Relaxed structures: R-3m KBiS2(10-14) on P4mm BaTiO3(210)

1 cell of KBiS2(10-14) on 1 of BaTiO3(210), with [1-210] along [001]; the film is strained by +1.6% and −1.7% in the plane and +0.2% along its normal. The learned potential PET-MAD placed the film on the substrate, for up to three pairs of terminations. DFT then relaxed up to 6 Å on each side of the interface, with the rest of the substrate held and the rest of the film rigid, and the same atoms of each slab alone.

The interface (11 Ba, 7 Bi, 7 K, 33 O, 14 S and 11 Ti atoms), relaxed in r2SCAN+rVV10:
83
Lattice="4.0379 0 0 0 8.891 0 0 0 53.76" pbc="T T F"
O 1.963 1.147 7.293
Ba 4.011 5.435 7.426
O 3.969 2.899 8.082
O 1.975 7.042 8.147
Ti 2.055 2.573 8.27
Ba 0.012 0.02 8.725
O 1.955 4.552 8.881
O 1.974 1.81 9.932
Ti 2.047 6.312 9.857
O 3.962 6.265 9.889
Ba 0.009 3.605 10.828
O 1.954 8.04 10.775
Ti 2.115 0.859 11.693
O 3.939 0.886 11.655
O 1.971 5.321 11.694
O 1.974 2.667 12.564
Ba 0.013 7.113 12.564
O 1.974 0 13.453
Ti 2.087 4.446 13.453
O 3.953 4.446 13.453
Ba 0.013 1.778 14.342
O 1.974 6.224 14.342
O 1.974 3.556 15.231
Ti 2.087 8.002 15.231
O 3.953 8.002 15.231
O 1.974 0.889 16.12
Ba 0.013 5.335 16.12
Ti 2.087 2.667 17.01
O 3.953 2.667 17.01
O 1.974 7.113 17.01
Ba 0.013 0 17.899
O 1.974 4.446 17.899
O 1.974 1.778 18.788
Ti 2.087 6.224 18.788
O 3.953 6.224 18.788
Ba 0.013 3.556 19.677
O 1.974 8.002 19.677
Ti 2.087 0.889 20.566
O 3.953 0.889 20.566
O 1.974 5.335 20.566
O 1.964 2.71 21.495
Ba 0.011 7.161 21.476
O 1.964 0.066 22.27
Ti 2.098 4.499 22.29
O 3.939 4.431 22.413
Ba 4.029 1.725 23.212
O 1.958 6.179 23.198
O 3.96 8 24.061
Ti 2.07 7.922 24.2
O 1.987 3.545 24.354
O 1.984 0.907 25.041
Ba 4.032 5.363 25.137
O 1.979 7.105 25.733
Ti 1.98 2.493 25.833
O 4.023 2.611 26.131
K 4.02 8.376 26.942
S 2.002 4.719 27.671
S 2 1.159 28.481
Bi 4.014 3.069 28.561
K 1.995 5.815 30.992
S 4.011 3.302 31.331
Bi 1.993 1.249 31.433
S 4.012 8.206 31.505
S 1.992 1.297 34.193
K 4.011 3.745 34.337
Bi 4.011 8.191 34.337
S 1.992 6.193 34.48
S 4.011 8.229 37.188
K 1.992 1.786 37.331
Bi 1.992 6.232 37.331
S 4.011 4.234 37.474
S 1.992 6.27 40.182
Bi 4.011 4.273 40.325
K 4.011 8.718 40.325
S 1.992 2.276 40.469
S 4.014 4.307 43.235
K 1.998 6.723 43.31
Bi 1.995 2.387 43.447
S 4.016 0.286 43.557
S 1.996 2.365 46.121
Bi 4.008 0.204 46.172
S 1.994 7.261 46.357
K 4.019 4.785 46.468

The strained slab of R-3m KBiS2(10-14) alone (7 Bi, 7 K and 14 S atoms), relaxed in r2SCAN+rVV10:
28
Lattice="4.0379 0 0 0 8.891 0 0 0 32" pbc="T T F"
K 4.013 7.714 6.879
S 1.992 5.223 6.982
S 1.993 1.243 7.219
Bi 4.007 3.382 7.18
S 4.011 3.307 9.79
Bi 1.992 1.201 9.902
K 1.993 5.756 10.022
S 4.011 8.178 10.098
S 1.989 1.323 12.862
K 4.008 3.771 13.006
Bi 4.008 8.216 13.006
S 1.989 6.219 13.149
S 4.008 8.255 15.857
K 1.989 1.812 16
Bi 1.989 6.258 16
S 4.008 4.26 16.143
S 1.989 6.296 18.851
Bi 4.008 4.299 18.994
K 4.008 8.744 18.994
S 1.989 2.301 19.138
S 4.011 4.333 21.904
K 1.995 6.749 21.979
Bi 1.992 2.413 22.116
S 4.013 0.312 22.226
Bi 4.005 0.23 24.841
S 1.993 2.39 24.79
S 1.991 7.287 25.026
K 4.015 4.81 25.137

The interface (11 Ba, 7 Bi, 7 K, 33 O, 14 S and 11 Ti atoms), relaxed in r2SCAN+rVV10:
83
Lattice="4.0379 0 0 0 8.891 0 0 0 53.76" pbc="T T F"
O 3.878 2.6 7.071
Ti 2.057 2.871 7.503
O 1.995 7.292 7.514
O 1.975 4.438 8.25
Ba 4.03 8.812 8.152
O 1.952 1.781 8.904
Ti 2.083 6.333 8.959
O 3.945 6.262 9.185
Ba 0.004 3.646 10.092
O 1.95 8.058 10.062
O 3.93 0.906 10.855
Ti 2.094 0.82 10.993
O 1.968 5.273 11.006
O 1.96 2.625 11.778
Ba 0.011 7.054 11.774
O 1.974 0 12.706
Ti 2.087 4.446 12.706
O 3.953 4.446 12.706
Ba 0.013 1.778 13.595
O 1.974 6.224 13.595
O 1.974 3.556 14.484
Ti 2.087 8.002 14.484
O 3.953 8.002 14.484
O 1.974 0.889 15.373
Ba 0.013 5.335 15.373
Ti 2.087 2.667 16.262
O 3.953 2.667 16.262
O 1.974 7.113 16.262
Ba 0.013 0 17.151
O 1.974 4.446 17.151
O 1.974 1.778 18.04
Ti 2.087 6.224 18.04
O 3.953 6.224 18.04
Ba 0.013 3.556 18.93
O 1.974 8.002 18.93
Ti 2.087 0.889 19.819
O 3.953 0.889 19.819
O 1.974 5.335 19.819
O 1.972 2.692 20.715
Ba 0.012 7.131 20.728
O 1.971 0.043 21.572
Ti 2.12 4.476 21.568
O 3.933 4.453 21.616
Ba 0.014 1.727 22.425
O 1.953 6.206 22.496
O 1.96 3.575 23.384
Ti 2.055 7.87 23.419
O 3.953 7.983 23.378
O 1.936 0.823 24.43
Ba 0.007 5.32 24.724
Ti 2.093 2.662 24.939
O 3.939 2.506 25.051
O 1.974 7.173 25.105
Ba 4.007 8.806 25.936
O 1.925 4.016 26.179
S 3.973 6.076 28.197
Bi 1.932 4.105 28.374
S 3.973 1.964 28.559
K 1.962 8.405 28.932
S 1.944 4.006 31.435
Bi 3.966 2.086 31.562
K 3.965 6.424 31.564
S 1.944 0.029 31.784
S 3.965 2.065 34.409
Bi 1.946 0.068 34.553
K 1.946 4.513 34.553
S 3.965 6.961 34.696
S 1.946 0.106 37.404
K 3.965 2.554 37.547
Bi 3.965 7 37.547
S 1.946 5.002 37.69
S 3.965 7.038 40.398
K 1.946 0.595 40.541
Bi 1.946 5.041 40.541
S 3.965 3.043 40.685
S 1.95 5.075 43.451
K 3.972 7.491 43.526
Bi 3.969 3.155 43.663
S 1.951 1.054 43.773
S 3.969 3.132 46.337
Bi 1.944 0.972 46.388
S 3.967 8.029 46.573
K 1.954 5.553 46.685
